Relaxed structures: Fm-3m Au(111) on I4/mcm Ta2B(101)

12 cells of Au(111) on 4 of Ta2B(101), with [10-1] along [010]; the film is strained by −0.1% and −0.8% in the plane and +0.7% along its normal. The learned potential PET-MAD placed the film on the substrate, for up to three pairs of terminations. DFT then relaxed up to 6 Å on each side of the interface, with the rest of the substrate held and the rest of the film rigid, and the same atoms of each slab alone.

The interface (Au60B28Ta56), relaxed in r2SCAN+rVV10:
144
Lattice="-3.5038 4.5821 0 -11.9845 -9.1642 0 0 0 38.4" pbc="T T F"
Ta -14.603 -5.17 7.43
Ta -9.855 -5.17 7.43
Ta -8.611 -0.588 7.43
Ta -3.863 -0.588 7.43
B -10.033 -7.611 7.881
Ta -12.282 -7.032 7.923
B -8.789 -3.029 7.881
B -4.041 -3.029 7.881
Ta -11.037 -2.45 7.923
Ta -6.289 -2.45 7.923
B -2.796 1.553 7.881
Ta -5.045 2.133 7.923
Ta -12.218 -4.568 9.18
Ta -7.47 -4.568 9.18
Ta -6.225 0.014 9.18
Ta -1.477 0.014 9.18
B -11.022 -8.399 9.376
B -9.778 -3.817 9.376
B -5.03 -3.817 9.376
B -3.785 0.765 9.376
Ta -9.939 -6.295 9.846
Ta -8.695 -1.712 9.846
Ta -3.947 -1.712 9.846
Ta -2.702 2.87 9.846
Ta -12.347 -7.063 11.031
Ta -11.103 -2.481 11.031
Ta -6.355 -2.481 11.031
Ta -5.111 2.101 11.031
B -11.238 -4.946 11.475
B -6.49 -4.946 11.475
B -5.246 -0.363 11.475
B -0.498 -0.363 11.475
Ta -13.55 -4.277 11.652
Ta -8.802 -4.277 11.652
Ta -7.558 0.305 11.652
Ta -2.81 0.305 11.652
Ta -10.004 -6.438 12.906
Ta -8.759 -1.856 12.906
Ta -4.011 -1.856 12.906
Ta -2.767 2.726 12.906
B -12.378 -5.834 13.216
B -7.63 -5.834 13.216
B -6.385 -1.252 13.216
B -1.637 -1.252 13.216
Ta -12.417 -8.284 13.525
Ta -11.173 -3.701 13.525
Ta -6.425 -3.701 13.525
Ta -5.181 0.881 13.525
Ta -13.574 -4.311 14.784
Ta -8.831 -4.309 14.771
Ta -7.587 0.276 14.769
Ta -2.833 0.275 14.765
B -13.575 -6.74 15.009
B -8.829 -6.739 15.017
B -2.832 -2.157 14.986
B -7.587 -2.147 15.001
Ta -11.215 -6.194 15.415
Ta -9.98 -1.61 15.4
Ta -5.235 -1.603 15.388
Ta -3.976 2.97 15.397
Ta -12.535 -8.328 16.594
Ta -11.299 -3.743 16.618
Ta -6.557 -3.728 16.574
Ta -5.314 0.836 16.593
B -13.73 -3.244 17.127
B -8.98 -3.207 17.057
B -4.237 -3.219 17.071
B -2.986 1.334 17.05
Ta -13.624 -5.672 17.221
Ta -8.898 -5.642 17.21
Ta -2.909 -1.087 17.185
Ta -7.632 -1.045 17.202
B -11.261 -8.59 18.508
B -5.269 -3.976 18.461
B -9.955 -3.933 18.501
Ta -10.024 -1.594 18.52
B -3.999 0.538 18.464
Ta -4.081 2.878 18.467
Ta -11.302 -6.281 18.642
Ta -5.227 -1.64 18.591
Ta -12.368 -3.402 19.123
Ta -7.63 -3.227 19.059
Ta -1.731 0.984 19.089
Ta -6.455 1.177 19.115
Au -14.026 -5.446 20.108
Au -9.029 -5.367 20.106
Au -8.983 0.137 20.658
Au -4.08 0.797 20.769
Au -6.555 -1.033 20.97
Au -4.835 3.509 21.058
Au -10.418 -2.288 21.244
Au -3.987 -2.028 21.205
Au -11.568 -4.949 21.337
Au -10.329 -7.495 21.411
Au -13.208 -7.532 21.658
Au -7.854 -3.427 21.695
Au -5.077 -0.077 23.343
Au -7.999 -0.421 23.446
Au -12.071 -3.349 23.637
Au -3.936 2.526 23.579
Au -10.265 -5.682 23.716
Au -7.396 -5.275 23.709
Au -6.153 -2.64 23.728
Au -2.313 0.161 23.703
Au -11.499 -8.435 23.756
Au -13.153 -5.973 23.828
Au -3.288 -2.473 23.764
Au -9.276 -2.984 23.867
Au -11.642 -6.737 26.097
Au -8.769 -6.355 26.097
Au -13.394 -4.446 26.097
Au -10.521 -4.064 26.097
Au -7.647 -3.682 26.097
Au -4.774 -3.3 26.097
Au -9.399 -1.391 26.097
Au -6.526 -1.009 26.097
Au -3.653 -0.627 26.097
Au -0.779 -0.245 26.097
Au -5.405 1.664 26.097
Au -2.531 2.046 26.097
Au -12.972 -7.759 28.486
Au -10.099 -7.377 28.486
Au -14.724 -5.468 28.486
Au -11.851 -5.086 28.486
Au -8.977 -4.704 28.486
Au -6.104 -4.322 28.486
Au -10.729 -2.413 28.486
Au -7.856 -2.031 28.486
Au -4.983 -1.649 28.486
Au -2.109 -1.268 28.486
Au -6.735 0.642 28.486
Au -3.861 1.024 28.486
Au -11.428 -8.394 30.934
Au -13.18 -6.103 30.934
Au -10.307 -5.721 30.934
Au -7.433 -5.339 30.934
Au -12.059 -3.43 30.934
Au -9.185 -3.048 30.934
Au -6.312 -2.666 30.934
Au -3.438 -2.285 30.934
Au -8.064 -0.375 30.934
Au -5.19 0.007 30.934
Au -2.317 0.388 30.934
Au -4.069 2.679 30.934

The strained slab of Fm-3m Au(111) alone (Au60), relaxed in r2SCAN+rVV10:
60
Lattice="-3.5038 4.5821 0 -11.9845 -9.1642 0 0 0 23.04" pbc="T T F"
Au -12.886 -7.824 6.759
Au -10.013 -7.442 6.759
Au -14.638 -5.534 6.759
Au -11.765 -5.151 6.759
Au -8.892 -4.769 6.76
Au -6.019 -4.388 6.76
Au -10.644 -2.478 6.759
Au -7.771 -2.096 6.76
Au -4.897 -1.715 6.76
Au -2.023 -1.333 6.759
Au -6.649 0.576 6.76
Au -3.775 0.958 6.759
Au -11.339 -8.46 9.16
Au -13.091 -6.169 9.16
Au -10.218 -5.787 9.16
Au -7.344 -5.405 9.16
Au -11.969 -3.496 9.16
Au -9.096 -3.114 9.16
Au -6.223 -2.732 9.16
Au -3.349 -2.35 9.16
Au -7.975 -0.441 9.16
Au -5.101 -0.059 9.16
Au -2.228 0.323 9.16
Au -3.98 2.614 9.16
Au -11.557 -6.815 11.525
Au -8.684 -6.433 11.525
Au -13.309 -4.524 11.525
Au -10.436 -4.142 11.525
Au -7.563 -3.76 11.525
Au -4.689 -3.378 11.525
Au -9.315 -1.469 11.525
Au -6.441 -1.087 11.525
Au -3.568 -0.705 11.525
Au -0.695 -0.324 11.525
Au -5.32 1.586 11.525
Au -2.446 1.968 11.525
Au -12.887 -7.837 13.915
Au -10.014 -7.455 13.915
Au -14.639 -5.546 13.915
Au -11.766 -5.164 13.915
Au -8.893 -4.782 13.915
Au -6.019 -4.401 13.915
Au -10.645 -2.491 13.915
Au -7.771 -2.11 13.915
Au -4.898 -1.728 13.915
Au -2.024 -1.346 13.915
Au -6.65 0.563 13.915
Au -3.776 0.945 13.915
Au -11.343 -8.472 16.363
Au -13.095 -6.181 16.363
Au -10.222 -5.799 16.363
Au -7.349 -5.418 16.363
Au -11.974 -3.508 16.363
Au -9.1 -3.127 16.363
Au -6.227 -2.745 16.363
Au -3.354 -2.363 16.363
Au -7.979 -0.454 16.363
Au -5.106 -0.072 16.363
Au -2.232 0.31 16.363
Au -3.984 2.601 16.363
